Relaxed structures from a DFT study of the reaction S-H* + HfCl4 → S-HfCl3* + HCl (first ligand exchange) on Ge(100)-(2×1), with one SH and one H on each dimer, and every SH on the same side of the row

They can include metastable forms and reference structures, such as a clean host or a free molecule. Learned potentials proposed many of the starting structures, and made any amorphous part.

A slab (Cl3Ge56H23HfS4), relaxed in r2SCAN+rVV10 with the first 32 atoms held:
87
Lattice="11.3135 0 0 0 11.3135 0 0 0 27.5" pbc="T T F"
H 3.677 0.849 6.008
H 9.332 0.846 6.002
H 4.809 1.98 6.006
H 10.468 1.982 6.001
H 0.847 3.673 6.001
H 6.505 3.678 6.008
H 1.982 4.81 6.002
H 7.637 4.81 6.006
H 3.674 6.502 6
H 9.333 6.506 6.008
H 4.812 7.638 6.001
H 10.465 7.64 6.005
H 0.85 9.334 6.009
H 6.503 9.33 6.001
H 1.98 10.467 6.006
H 7.641 10.466 6
Ge 2.828 0 6.938
Ge 8.485 0 6.938
Ge 0 2.828 6.938
Ge 5.657 2.828 6.938
Ge 2.828 5.657 6.938
Ge 8.485 5.657 6.938
Ge 0 8.485 6.938
Ge 5.657 8.485 6.938
Ge 1.414 1.414 8.353
Ge 7.071 1.414 8.353
Ge 4.243 4.243 8.353
Ge 9.899 4.243 8.353
Ge 1.414 7.071 8.353
Ge 7.071 7.071 8.353
Ge 4.243 9.899 8.353
Ge 9.899 9.899 8.353
Ge 11.289 0.022 9.763
Ge 8.512 2.804 9.755
Ge 2.806 2.852 9.762
Ge 0.019 5.637 9.756
Ge 5.635 5.677 9.761
Ge 2.845 8.469 9.759
Ge 8.464 8.509 9.763
Ge 5.679 11.289 9.753
Ge 4.247 1.408 11.079
Ge 7.082 4.239 11.08
Ge 9.906 7.075 11.087
Ge 1.411 9.903 11.094
Ge 4.235 7.072 11.248
Ge 9.898 1.416 11.261
Ge 1.403 4.243 11.253
Ge 7.069 9.906 11.255
Ge 5.689 2.798 12.435
Ge 8.496 5.652 12.444
Ge 2.83 0.007 12.453
Ge 0.012 8.476 12.463
Ge 8.479 0.009 12.723
Ge 11.3 2.842 12.726
Ge 2.809 5.665 12.705
Ge 5.642 8.493 12.7
Ge 4.328 4.151 13.927
Ge 1.487 1.346 14.009
Ge 9.807 4.334 14.031
Ge 7.14 6.996 13.968
Ge 1.331 7.144 14.041
Ge 9.972 9.819 13.994
Ge 4.152 9.977 14.002
Ge 6.999 1.497 14.05
Ge 3.405 2.298 15.231
Ge 6.152 5.135 15.221
Ge 5.152 0.477 15.294
Ge 7.957 3.369 15.317
Ge 10.772 6.189 15.301
Ge 8.99 7.964 15.256
Ge 2.313 9.005 15.289
Ge 0.535 10.779 15.257
H 5.486 0.024 16.714
H 11.125 5.824 16.75
H 2.681 8.665 16.739
H 8.346 3.039 16.761
S 5.306 6.051 17.092
S 2.86 3.322 17.209
S 0.016 0.28 17.279
S 8.408 8.756 17.267
H 7.747 7.646 17.656
H 10.852 10.437 17.779
H 2.556 2.215 17.915
Cl 5.945 2.207 18.434
Hf 5.085 4.353 18.794
Cl 3.265 4.7 20.201
Cl 6.768 5.104 20.211
